Relaxed structures: amorphous SiO2/HfO2 with an oxide layer of 75% Zr and 25% Te

Each slab has the added oxide between SiO2 below and HfO2 above. Learned potentials melted, quenched and relaxed it. DFT then relaxed only its middle, for up to 12 steps.

A slab (Hf24O112Si24Te2Zr6), relaxed in r2SCAN:
168
Lattice="10.5 0 0 0 10.5 0 0 0 30" pbc="T T F"
O 3.967 4.629 5.38
O 3.258 1.998 5.615
O 1.226 3.705 5.671
O 4.621 7.228 5.713
Si 2.859 3.557 5.975
O 6.643 5.344 6.043
Si 5.016 5.669 6.127
O 9.648 1.973 6.444
O 9.304 4.615 6.423
O 6.356 9.007 6.378
O 3.869 9.921 6.432
O 8.404 7.239 6.481
Si 4.815 8.59 6.647
O 8.76 9.915 6.604
Si 10.417 3.417 6.654
Si 8.084 5.656 6.808
Si 3.644 0.997 6.862
Si 7.81 8.662 7.01
Si 8.967 0.831 7.392
O 5.014 1.647 7.451
O 2.965 3.715 7.587
O 4.716 5.544 7.705
O 2.458 1.23 8.004
O 7.546 1.38 7.95
O 0.539 3.223 8.173
O 4.599 8.04 8.176
O 8.011 5.58 8.436
O 2.336 6.853 8.36
Si 2.073 2.758 8.539
Si 6.07 1.26 8.598
Si 3.93 6.607 8.603
O 7.625 8.585 8.643
O 9.85 0.458 8.687
O 5.637 10.237 8.966
O 10.43 6.488 9.16
O 0.984 8.976 9.252
Si 1.258 7.395 9.435
Si 9 5.942 9.693
Si 6.438 9.071 9.771
Si 0.141 10.174 9.85
O 5.891 2.16 9.91
O 2.52 3 10.034
O 4.095 6.221 10.145
O 9.232 4.641 10.639
O 0.942 0.793 10.701
O 8.388 7.072 10.692
O 5.399 8.296 10.702
O 1.866 7.439 10.928
O 9.887 9.383 11.046
O 7.435 9.555 10.997
Si 8.596 8.517 11.386
Si 5.878 2.53 11.466
Si 2.858 3.354 11.555
Zr 3.715 7.628 11.578
O 7.199 3.421 11.722
O 4.461 3.261 11.831
O 9.778 2.421 11.942
Si 8.787 3.729 11.888
O 2.176 4.772 11.877
Si 0.642 1.542 12.096
O 6.04 1.243 12.458
O 2.018 2.298 12.477
O 3.444 9.496 12.689
O 8.797 8.14 12.975
O 0.559 6.51 13.112
Si 1.976 5.666 13.21
O 3.271 6.629 13.302
O 0.448 0.516 13.367
O 8.875 4.385 13.371
Si 9.933 7.372 13.837
Si 5.979 1.177 14.076
Si 3.688 9.999 14.15
O 1.866 4.617 14.45
O 4.399 0.95 14.476
O 6.519 2.571 14.68
O 0.219 8.652 14.673
O 6.779 10.382 14.68
Te 9.874 10.387 14.792
O 4.62 8.819 14.946
Zr 8.024 3.78 15.068
O 9.307 6.668 15.126
O 2.561 10.007 15.342
Te 6.383 8.791 15.873
O 9.088 2.478 16.068
O 1.904 6.805 16.101
O 0.445 0.544 16.171
Zr 1.926 4.736 16.381
Hf 3.135 8.31 16.541
O 7.529 4.954 16.558
Hf 10.401 7.408 16.686
O 9.02 9.095 16.844
O 1.452 2.798 16.882
Zr 2.556 1.105 16.968
O 3.83 4.623 17.031
O 0.01 5.368 17.115
O 5.032 7.869 17.152
O 6.436 9.936 17.38
O 1.284 8.75 17.466
Zr 10.067 1.797 17.656
O 3.588 10.002 17.738
Zr 8.613 5.096 18.177
O 3.735 2.218 18.447
Hf 4.984 3.984 18.504
O 9.314 7.074 18.467
O 1.36 0.84 18.628
O 6.587 2.725 18.587
O 9.828 3.491 18.742
Hf 8.344 9.353 18.712
O 8.714 0.863 18.849
O 3.183 7.775 18.921
O 6.836 7.958 18.986
Hf 5.085 9.1 19.003
O 6.615 5.276 19.108
Hf 1.763 9.398 19.286
O 10.247 9.127 19.604
O 6.477 10.329 19.881
O 3.979 4.884 19.957
Hf 7.029 1.728 20.174
O 3.444 10.293 20.212
O 1.115 5.584 20.292
Hf 3.276 1.743 20.382
O 8.933 5.452 20.387
Hf 10.192 7.182 20.426
Hf 3.071 6.498 20.486
Hf 6.841 6.675 20.487
Hf 10.339 3.901 20.61
O 5.004 7.626 20.834
O 5.092 2.451 20.875
O 1.543 2.786 20.935
O 8.6 2.795 21.015
O 8.403 7.947 21.014
O 1.573 8.034 20.964
O 3.279 1.415 22.624
O 6.776 1.417 22.622
O 10.275 1.414 22.619
O 3.279 6.665 22.623
O 6.772 6.665 22.624
O 10.277 6.664 22.62
O 3.28 3.942 22.815
O 6.774 3.943 22.817
O 10.279 3.94 22.815
O 3.28 9.191 22.816
O 6.775 9.193 22.814
O 10.277 9.192 22.815
Hf 1.529 2.826 23.103
Hf 5.027 2.825 23.107
Hf 8.526 2.826 23.104
Hf 1.527 8.077 23.101
Hf 5.028 8.075 23.105
Hf 8.526 8.077 23.104
Hf 3.28 0.161 24.207
Hf 6.778 0.162 24.206
Hf 10.278 0.164 24.204
Hf 3.279 5.412 24.206
Hf 6.776 5.411 24.208
Hf 10.279 5.412 24.203
O 1.524 1.457 24.577
O 5.031 1.456 24.582
O 8.529 1.456 24.579
O 1.53 4.264 24.63
O 5.026 4.261 24.638
O 8.527 4.262 24.63
O 1.525 6.706 24.573
O 5.027 6.704 24.581
O 8.529 6.703 24.574
O 1.53 9.516 24.628
O 5.028 9.513 24.634
O 8.526 9.514 24.63

A slab (Hf24O112Si24Te2Zr6), relaxed in r2SCAN:
168
Lattice="10.5 0 0 0 10.5 0 0 0 30" pbc="T T F"
O 2.502 4.258 5.339
O 5.231 5.897 5.561
O 10.445 3.09 5.757
Si 3.899 4.96 5.988
O 7.493 2.953 6.183
O 7.966 6.501 6.218
O 4.702 3.563 6.316
Si 1.437 3.488 6.352
Si 9.06 3.06 6.698
Si 6.396 6.218 6.705
O 0.376 6.528 6.731
O 2.119 2.193 7.016
O 3.147 6.063 6.961
Si 6.14 3.351 7.065
Si 9.309 6.097 7.101
O 9.16 4.525 7.342
O 6.425 4.864 7.642
O 5.918 7.503 7.561
O 9.197 1.808 7.731
O 1.319 4.409 7.712
Si 1.668 5.991 7.651
O 5.834 2.175 8.135
O 5.696 10.062 8.299
O 3.481 0.656 8.381
O 9.209 6.753 8.549
Si 2.323 1.757 8.569
Si 6.169 8.598 8.72
Si 5.029 0.92 8.799
O 7.749 8.847 8.912
O 0.892 1.212 9.09
O 1.892 6.64 9.131
Si 9.854 1.72 9.214
Si 8.726 7.805 9.616
O 2.95 2.782 9.671
O 9.812 3.204 9.867
O 9.07 0.68 10.155
O 5.602 8.372 10.231
O 4.955 1.176 10.412
O 9.903 8.619 10.35
O 7.816 6.909 10.63
Si 1.958 6.162 10.692
O 3.357 5.387 10.923
Si 3.697 2.069 10.955
O 0.632 5.244 10.966
Si 10.06 4.066 11.196
Si 9.407 9.962 11.181
O 5.971 5.154 11.418
O 2.562 1.158 11.637
Si 7.439 5.73 11.638
O 8.618 4.659 11.691
O 1.913 7.373 11.772
O 4.302 3.175 11.926
O 8.071 9.476 11.935
Si 4.454 4.789 11.956
O 0.171 10.422 12.082
Zr 6.22 8.545 12.206
O 0.026 3.059 12.364
Si 1.602 0.369 12.669
O 4.369 7.911 12.68
O 7.354 6.69 13.031
Si 2.81 8.028 12.971
O 2.417 9.586 13.15
O 4.282 5.239 13.459
Si 0.769 2.944 13.788
O 1.333 1.412 13.908
O 6.231 9.471 13.969
O 1.717 4.158 14.079
Te 8.999 7.158 14.114
O 9.334 5.343 14.446
O 2.311 7.372 14.418
O 8.746 0.238 14.838
O 10.13 2.81 15.007
Hf 3.363 4.756 15.151
O 7.982 7.712 15.505
O 0.715 9.364 15.454
O 4.001 3.012 15.585
Te 8.665 3.806 15.661
Si 1.587 8.062 15.733
Zr 7.148 9.788 15.679
O 4.61 5.96 16.123
Zr 10.132 0.429 16.152
O 0.492 6.894 16.198
O 6.307 1.08 16.482
O 8.63 2.185 16.81
O 1.977 4.788 16.921
O 2.675 8.302 16.896
O 2.633 0.705 16.97
O 9.672 4.696 17.042
Zr 4.326 1.79 17.076
Si 0.607 5.59 17.141
O 5.771 9.014 17.096
O 8.924 9.798 17.192
Zr 4.572 7.413 17.385
Si 7.225 1.94 17.723
O 6.064 3.132 17.686
O 0.404 0.565 18.503
Hf 2.333 9.99 18.543
O 4.4 0.483 18.804
O 7.211 0.624 18.758
O 0.545 5.821 18.752
O 3.83 2.992 18.867
O 3.969 5.598 18.872
O 5.797 7.189 18.957
O 0.74 8.567 18.987
O 7.989 2.817 19.058
O 0.585 3.246 19.108
O 7.521 5.35 19.06
O 3.831 8.575 19.123
Hf 9.5 9.607 19.216
Hf 2.315 4.365 19.322
Hf 5.695 4.506 19.303
O 7.733 8.612 19.337
Hf 5.854 9.472 19.281
Zr 9.319 4.41 19.472
O 2.299 0.592 20.316
Hf 4.109 1.644 20.532
Hf 0.583 1.749 20.455
Hf 7.406 6.935 20.499
O 9.335 0.605 20.602
Hf 7.55 1.624 20.642
Hf 4.067 7.052 20.576
Hf 0.681 7.21 20.578
O 2.272 5.788 20.704
O 9.34 5.951 20.715
O 5.801 3.055 20.791
O 5.841 0.483 20.868
O 2.387 3.07 20.985
O 5.728 5.712 20.957
O 9.574 8.46 21.015
O 9.373 3.128 21.073
O 2.351 8.269 21.12
O 5.768 8.352 21.078
O 0.597 1.946 22.678
O 4.095 1.946 22.678
O 7.597 1.949 22.677
O 0.598 7.197 22.68
O 4.096 7.197 22.681
O 7.6 7.198 22.68
O 0.603 4.474 22.875
O 4.101 4.473 22.874
O 7.602 4.475 22.872
O 0.601 9.722 22.874
O 4.1 9.722 22.874
O 7.601 9.724 22.872
Hf 2.351 3.358 23.164
Hf 5.851 3.36 23.162
Hf 9.351 3.36 23.162
Hf 2.35 8.609 23.166
Hf 5.851 8.61 23.163
Hf 9.35 8.61 23.164
Hf 0.601 0.695 24.262
Hf 4.101 0.696 24.263
Hf 7.602 0.696 24.261
Hf 0.603 5.945 24.265
Hf 4.103 5.943 24.265
Hf 7.603 5.945 24.264
O 2.347 1.988 24.637
O 5.848 1.99 24.633
O 9.348 1.99 24.634
O 2.348 7.238 24.64
O 5.849 7.239 24.636
O 9.351 7.239 24.638
O 2.354 4.797 24.689
O 5.854 4.798 24.688
O 9.352 4.798 24.688
O 2.352 10.047 24.688
O 5.853 10.048 24.687
O 9.351 10.048 24.688

A slab (Hf24O112Si24Te2Zr6), relaxed in r2SCAN:
168
Lattice="10.5 0 0 0 10.5 0 0 0 29" pbc="T T F"
O 4.016 4.548 5.105
O 1.372 5.433 5.224
O 9.2 5.596 5.177
O 5.059 8.904 5.186
O 6.581 5.103 5.311
O 3.246 7.139 5.285
O 7.426 7.683 5.35
O 7.062 10.428 5.423
O 5.934 2.507 5.469
O 8.515 2.015 5.572
O 2.529 9.743 5.563
O 0.161 3.307 5.745
Si 2.9 5.617 5.692
Si 5.436 4.038 5.777
Si 7.759 6.128 5.759
O 0.315 0.647 5.875
Si 0.003 4.905 5.898
Si 3.629 8.592 5.856
Si 6.535 8.962 5.852
Si 7.073 1.446 6.003
Si 9.963 1.967 6.275
Si 1.467 10.311 6.648
O 2.956 5.472 7.318
O 5.168 4.098 7.392
O 7.894 6.068 7.37
O 0.84 8.974 7.366
O 10.377 5.223 7.497
O 3.792 8.636 7.492
O 6.391 8.9 7.491
O 7.075 1.338 7.621
O 2.117 0.875 7.722
O 9.82 1.981 7.895
O 5.305 6.587 7.851
Si 4.356 5.309 8.116
O 4.625 1.343 8.2
Si 5.158 8.145 8.233
Si 9.157 5.873 8.35
Si 0.245 8.658 8.846
Si 3.185 1.154 8.877
Si 6.062 1.644 8.898
O 9.762 7.334 8.886
O 9.751 9.98 9.161
Si 9.884 1.109 9.278
O 2.773 2.585 9.547
O 8.832 4.873 9.607
O 6.075 3.084 9.688
O 4.263 5.036 9.682
O 4.592 8.317 9.742
O 1.596 8.473 9.753
O 3.232 0.004 9.997
O 8.866 2.104 10.109
O 6.247 0.606 10.151
O 0.727 1.192 10.181
Si 3.119 8.909 10.318
Si 9.354 3.622 10.516
O 0.48 3.727 10.529
Si 1.553 2.515 10.614
Si 5.337 4.234 10.599
O 6.439 5.231 11.236
Si 6.075 0.68 11.768
O 4.493 3.667 11.839
O 3.172 8.523 11.847
O 2.194 2.325 12.064
O 8.834 3.733 12.068
O 6.191 9.689 12.345
O 4.645 1.202 12.371
O 7.266 1.587 12.397
Si 3.706 2.51 12.635
Zr 7.242 5.531 13.008
O 0.858 7.985 13.025
Te 9.526 7.967 13.044
Si 8.294 2.581 13.185
O 7.167 7.605 13.322
O 3.073 5.697 13.559
Zr 2.81 7.625 13.629
Si 6.099 8.777 13.684
O 9.335 6.166 13.819
O 9.324 1.697 14.049
O 7.354 3.66 13.992
O 3.478 2.87 14.182
O 4.661 8.294 14.174
O 5.838 5.642 14.331
O 9.324 9.129 14.502
O 6.635 9.748 14.956
Zr 2.968 4.557 15.129
Te 6.328 1.1 15.278
O 1.008 4.436 15.446
O 1.938 7.329 15.494
Zr 9.813 0.232 15.654
Hf 9.884 5.478 15.918
Zr 6.55 5.001 16.027
O 8.064 6.648 16.112
O 1.06 10.002 16.064
O 4.725 4.039 16.199
O 8.425 4.109 16.18
O 7.884 1.249 16.337
O 5.3 1.114 16.803
Zr 1.511 8.296 17.145
O 10.277 6.84 17.429
O 9.375 9.47 17.401
O 10.139 1.557 17.475
O 6.032 6.306 17.579
O 2.748 4.065 17.726
O 3.049 6.785 17.745
Hf 8.163 7.846 17.697
O 3.273 9.3 17.686
O 2.828 1.562 17.774
O 10.164 4.178 17.833
O 6.448 8.986 17.841
Hf 4.489 2.782 17.873
Hf 8.456 2.85 17.876
O 6.529 3.617 17.856
Hf 1.219 2.708 18.217
Hf 4.694 7.848 18.224
O 8.068 1.203 19.093
Hf 2.954 0.097 19.202
O 8.188 6.446 19.176
Hf 9.92 10.487 19.176
O 4.846 1.189 19.308
Hf 6.427 5.18 19.306
Hf 2.901 5.45 19.29
O 1.118 9.267 19.251
Hf 6.471 10.457 19.293
Hf 10.088 5.537 19.354
O 1.113 1.252 19.605
O 4.661 3.932 19.625
O 1.243 6.509 19.642
O 8.262 3.932 19.687
O 4.741 6.473 19.711
O 8.286 9.188 19.745
O 1.221 3.967 19.796
O 4.697 9.184 19.786
O 2.964 5.056 21.373
O 6.466 5.057 21.373
O 9.964 5.056 21.372
O 2.962 10.308 21.385
O 6.465 10.307 21.383
O 9.962 10.308 21.388
O 2.964 2.527 21.572
O 6.461 2.529 21.573
O 9.962 2.529 21.574
O 2.964 7.782 21.577
O 6.462 7.781 21.576
O 9.963 7.781 21.578
Hf 1.213 3.642 21.854
Hf 4.713 3.641 21.856
Hf 8.212 3.643 21.855
Hf 1.213 8.896 21.869
Hf 4.714 8.894 21.867
Hf 8.213 8.895 21.868
Hf 2.963 1.059 22.967
Hf 6.463 1.057 22.966
Hf 9.961 1.06 22.968
Hf 2.963 6.304 22.959
Hf 6.462 6.304 22.959
Hf 9.962 6.303 22.959
O 1.213 5.008 23.329
O 4.714 5.008 23.33
O 8.216 5.009 23.329
O 1.214 10.262 23.344
O 4.717 10.26 23.341
O 8.211 10.262 23.344
O 1.213 2.204 23.384
O 4.711 2.202 23.387
O 8.211 2.204 23.385
O 1.213 7.448 23.388
O 4.712 7.448 23.389
O 8.211 7.449 23.388

A slab (Hf24O112Si24Te2Zr6), relaxed in r2SCAN:
168
Lattice="10.5 0 0 0 10.5 0 0 0 29" pbc="T T F"
O 6.726 3.791 5
O 4.233 2.712 5.07
O 1.91 1.123 5.459
O 9.252 4.657 5.496
Si 5.255 3.833 5.685
O 4.84 5.424 5.664
O 0.233 6.815 5.813
O 0.331 9.541 5.835
Si 3.357 1.663 5.986
Si 7.985 3.82 6.028
O 4.16 0.255 6.214
O 8.288 2.269 6.346
O 8.543 8.26 6.289
Si 10.164 8.204 6.448
Si 10.364 5.351 6.452
Si 1.011 0.326 6.561
O 1.026 4.237 6.594
O 6.202 9.382 6.688
O 4.175 7.852 6.82
Si 4.406 6.244 7.03
Si 4.647 9.438 7.067
O 10.489 1.35 7.266
O 2.946 2.609 7.267
O 5.408 3.419 7.282
Si 7.622 9.087 7.342
O 7.623 4.59 7.418
O 3.037 5.492 7.42
Si 8.918 1.454 7.585
Si 2.288 4.052 7.596
O 8.337 10.475 7.678
O 1.908 10.267 7.785
O 9.9 5.67 7.984
O 10.433 8.205 8.062
O 5.475 5.844 8.238
Si 6.268 4.406 8.271
O 4.267 9.809 8.608
O 7.386 8.302 8.727
O 8.599 2.178 8.982
Si 10.288 6.881 8.99
O 2.072 4.016 9.209
Si 2.747 9.999 9.154
O 6.724 3.86 9.735
O 1.091 6.408 9.723
O 2.553 8.631 10.013
O 2.43 0.76 10.095
Si 7.972 2.917 10.241
O 9.203 7.255 10.161
Si 1.958 5.198 10.309
Si 7.871 8.194 10.268
O 3.256 6.07 10.764
O 8.125 9.71 10.838
O 9.233 3.683 10.929
O 6.768 7.519 11.236
Si 2.956 7.634 11.227
O 7.439 1.798 11.259
O 1.199 4.508 11.556
Si 2.167 1.151 11.658
O 0.698 1.912 11.722
Si 7.343 0.277 11.79
Si 0.057 3.401 11.827
O 5.799 10.425 11.998
O 4.274 8.134 12.06
O 1.659 7.533 12.183
O 3.421 1.984 12.256
Si 5.728 7.458 12.486
O 2.308 10.322 12.588
O 5.43 5.873 12.743
Zr 4.282 0.351 13.215
O 9.867 8.469 13.226
O 8.085 0.266 13.268
O 10.072 3.629 13.363
Si 0.749 7.663 13.467
O 6.321 8.208 13.808
O 0.475 6.139 14.049
Te 4.603 4.774 14.139
Te 9.687 10.241 14.116
O 2.952 5.559 14.327
O 5.2 1.625 14.35
Si 10.189 4.769 14.477
O 1.55 8.276 14.745
O 8.83 5.325 15.057
O 4.408 9.675 15.171
O 5.404 6.028 15.349
O 1.956 0.799 15.393
O 6.965 3.531 15.582
O 0.696 4.154 15.644
O 8.787 9.452 15.559
Zr 6.33 8.795 15.74
O 9.706 1.321 15.767
Zr 1.817 6.239 15.98
Zr 2.613 9.487 16.023
Zr 5.813 2.079 16.128
Zr 7.148 5.411 16.067
O 4.257 3.529 16.224
Hf 0.958 2.192 16.284
O 6.795 0.133 16.43
O 3.261 7.532 16.52
O 7.616 7.424 16.648
O 0.376 7.17 16.912
Hf 8.686 0.293 17.311
O 7.679 2.147 17.83
O 2.253 2.289 17.836
O 2.57 5.37 17.785
O 5.396 8.533 17.816
O 7.841 5.166 17.973
Hf 9.195 7.065 18.04
O 2.122 9.639 17.974
O 5.039 1.948 18.1
O 10.267 1.913 18.076
O 5.186 5.413 18.113
Hf 3.866 3.643 18.242
O 9.682 9.125 18.209
O 10.261 5.167 18.276
Hf 3.994 7.058 18.315
Hf 9.006 3.56 18.588
O 7.6 0.006 19.145
Hf 0.912 8.923 19.384
Hf 6.405 1.789 19.55
Hf 1.297 5.486 19.549
O 2.372 7.278 19.512
O 7.627 7.259 19.486
Hf 1.209 2.057 19.599
Hf 6.538 5.417 19.645
Hf 6.386 8.95 19.579
O 2.438 3.78 19.824
O 10.371 7.147 19.939
O 7.669 3.622 20.003
O 5.162 3.667 20.006
O 5.249 0.129 20.125
O 0.408 0.229 20.093
O 10.406 3.521 20.107
O 5.144 7.143 20.087
O 1.126 1.915 21.714
O 6.376 1.917 21.713
O 1.123 5.405 21.715
O 6.375 5.407 21.715
O 1.122 8.906 21.712
O 6.371 8.911 21.71
O 3.848 1.908 21.914
O 9.097 1.909 21.908
O 3.846 5.405 21.915
O 9.096 5.408 21.912
O 3.843 8.903 21.908
O 9.095 8.909 21.902
Hf 4.957 0.155 22.196
Hf 10.209 0.159 22.194
Hf 4.962 3.657 22.202
Hf 10.212 3.658 22.198
Hf 4.957 7.155 22.198
Hf 10.209 7.158 22.195
Hf 2.373 1.905 23.301
Hf 7.624 1.907 23.298
Hf 2.372 5.403 23.303
Hf 7.624 5.408 23.301
Hf 2.371 8.901 23.299
Hf 7.623 8.908 23.294
O 3.516 0.15 23.721
O 1.075 0.159 23.668
O 6.326 0.161 23.667
O 8.768 0.155 23.719
O 1.079 3.658 23.676
O 3.521 3.653 23.727
O 6.33 3.661 23.677
O 8.771 3.656 23.721
O 1.075 7.155 23.671
O 3.517 7.155 23.726
O 6.327 7.162 23.669
O 8.768 7.161 23.72

A slab (Hf24O112Si24Te2Zr6), relaxed in r2SCAN:
168
Lattice="10.5 0 0 0 10.5 0 0 0 30" pbc="T T F"
O 2.177 1.953 5.287
O 4.917 3.121 5.55
O 10.025 1.533 5.706
O 7.594 2.522 5.802
O 1.139 9.95 5.808
O 7.888 10.375 5.935
Si 1.027 1.058 6.066
Si 3.613 2.255 6.06
O 4.228 0.771 6.234
O 7.317 7.693 6.332
Si 8.544 1.323 6.35
Si 6.32 3.353 6.387
O 6.665 4.953 6.394
O 0.892 7.412 6.546
O 9.104 5.886 6.667
O 3.289 8.769 6.685
O 0.946 4.78 6.888
Si 1.653 8.799 6.855
Si 7.343 9.203 6.935
Si 7.544 6.204 6.974
Si 0.102 6.146 7.196
Si 4.272 9.977 7.204
O 5.803 9.532 7.326
O 3.107 3.1 7.361
O 1.308 1.248 7.671
O 6.145 2.661 7.865
Si 2.081 4.221 7.896
O 8.712 1.345 7.995
O 8.376 9.32 8.215
O 3.034 5.487 8.251
O 1.35 9.315 8.396
O 3.615 0.023 8.589
O 7.179 6.339 8.553
Si 2.012 0.276 8.783
O 10.498 6.438 8.776
Si 8.544 0.18 9.119
O 1.524 3.679 9.315
O 5.055 4.375 9.31
Si 5.976 3.084 9.431
Si 4.021 5.565 9.51
O 4.827 6.959 9.63
O 7.121 0.45 9.845
Si 6.458 6.803 9.914
O 1.82 0.881 10.225
O 9.661 0.227 10.264
O 7.32 3.461 10.272
O 5.182 1.989 10.359
Si 10.222 6.224 10.374
O 8.769 5.593 10.531
O 6.979 8.116 10.632
Si 5.786 0.533 10.735
O 4.807 9.797 10.726
Si 1.853 4.24 10.797
O 3.145 5.234 10.837
O 0.614 5.142 11.211
O 6.375 5.713 11.168
O 10.421 7.608 11.152
Si 7.664 4.704 11.292
Si 1.898 1.387 11.734
O 2.185 2.992 11.779
Si 9.611 0.446 11.883
Zr 5.679 8.597 12.126
O 8.445 1.47 12.323
O 6.254 0.262 12.37
O 0.454 1.171 12.401
O 2.965 0.527 12.557
O 9.459 9.511 12.594
Si 10.441 8.208 12.663
O 7.997 4.383 12.813
O 1.447 8.794 12.918
Si 7.275 1.117 13.392
O 4.047 8.769 13.402
Si 2.706 9.674 13.448
Te 4.167 4.21 13.523
O 9.949 7.165 13.791
O 6.601 8.144 13.761
O 6.493 2.377 14.007
O 2.792 5.313 14.155
O 5.587 5.051 14.415
O 7.919 0.265 14.577
O 3.803 2.784 14.69
Zr 7.452 4.216 14.765
O 2.403 10.233 14.936
Zr 5.527 8.561 15.374
O 5.363 0.012 15.476
O 9.128 3.104 15.501
Hf 9.782 6.978 15.783
Zr 5.116 1.903 15.944
O 8.001 5.859 15.914
O 1.26 7.673 15.854
O 9.765 9.009 15.909
Hf 2.617 6.154 16.019
O 4.008 7.492 15.96
Te 0.351 2.731 16.078
Hf 1.165 9.593 16.293
Zr 8.221 10.201 16.434
O 6.525 3.357 16.45
O 0.48 5.32 16.461
O 10.474 0.87 16.62
O 7.157 8.54 16.629
O 3.587 4.7 16.93
O 7.288 1.182 17.502
O 3.934 1.541 17.457
O 0.333 3.045 17.911
Hf 7.326 6.237 17.974
O 9.269 7.163 17.978
O 2.181 6.622 18.204
O 1.648 9.67 18.201
Hf 7.311 3.167 18.345
O 5.529 7.162 18.288
O 8.708 4.621 18.374
Hf 0.374 5.075 18.521
O 5.992 4.697 18.609
O 9.017 9.943 18.611
Hf 3.923 5.163 18.776
O 5.598 10.037 18.893
Zr 0.258 0.62 19.25
Hf 4.001 0.767 19.25
O 2.12 4.315 19.355
Hf 7.339 0.399 19.473
O 8.853 1.999 19.456
O 5.81 2.094 19.487
O 2.063 1.547 19.565
Hf 2.021 8.024 19.742
Hf 9.132 8.097 19.857
Hf 5.446 8.237 19.916
O 7.544 6.576 20.014
O 3.591 9.268 20.014
O 0.282 6.522 20.073
O 3.829 6.682 20.186
O 0.35 9.198 20.248
O 7.37 9.071 20.362
O 4.014 4.024 20.785
O 0.248 3.927 20.881
O 7.374 3.898 20.945
Hf 2.12 3.02 21.074
O 0.162 1.355 21.188
O 3.971 1.51 21.219
O 7.329 1.355 21.298
Hf 9.09 2.89 21.448
Hf 5.643 2.932 21.477
O 2.091 7.375 21.844
O 5.593 7.374 21.838
O 9.105 7.371 21.843
Hf 0.363 5.838 22.042
Hf 3.863 5.841 22.041
Hf 7.367 5.839 22.04
O 9.111 4.848 22.548
O 2.112 4.852 22.539
O 5.613 4.855 22.538
O 2.096 9.946 22.52
O 5.601 9.947 22.509
O 9.096 9.942 22.523
Hf 0.342 0.544 23.068
Hf 3.843 0.547 23.058
Hf 7.344 0.546 23.069
O 2.102 1.882 23.223
O 5.6 1.882 23.225
O 9.103 1.878 23.241
Hf 2.099 8.278 23.649
Hf 5.599 8.283 23.644
Hf 9.102 8.274 23.651
O 0.353 7.023 23.788
O 3.852 7.027 23.781
O 7.353 7.029 23.779
O 0.348 9.464 24.369
O 3.854 9.469 24.361
O 7.342 9.467 24.369
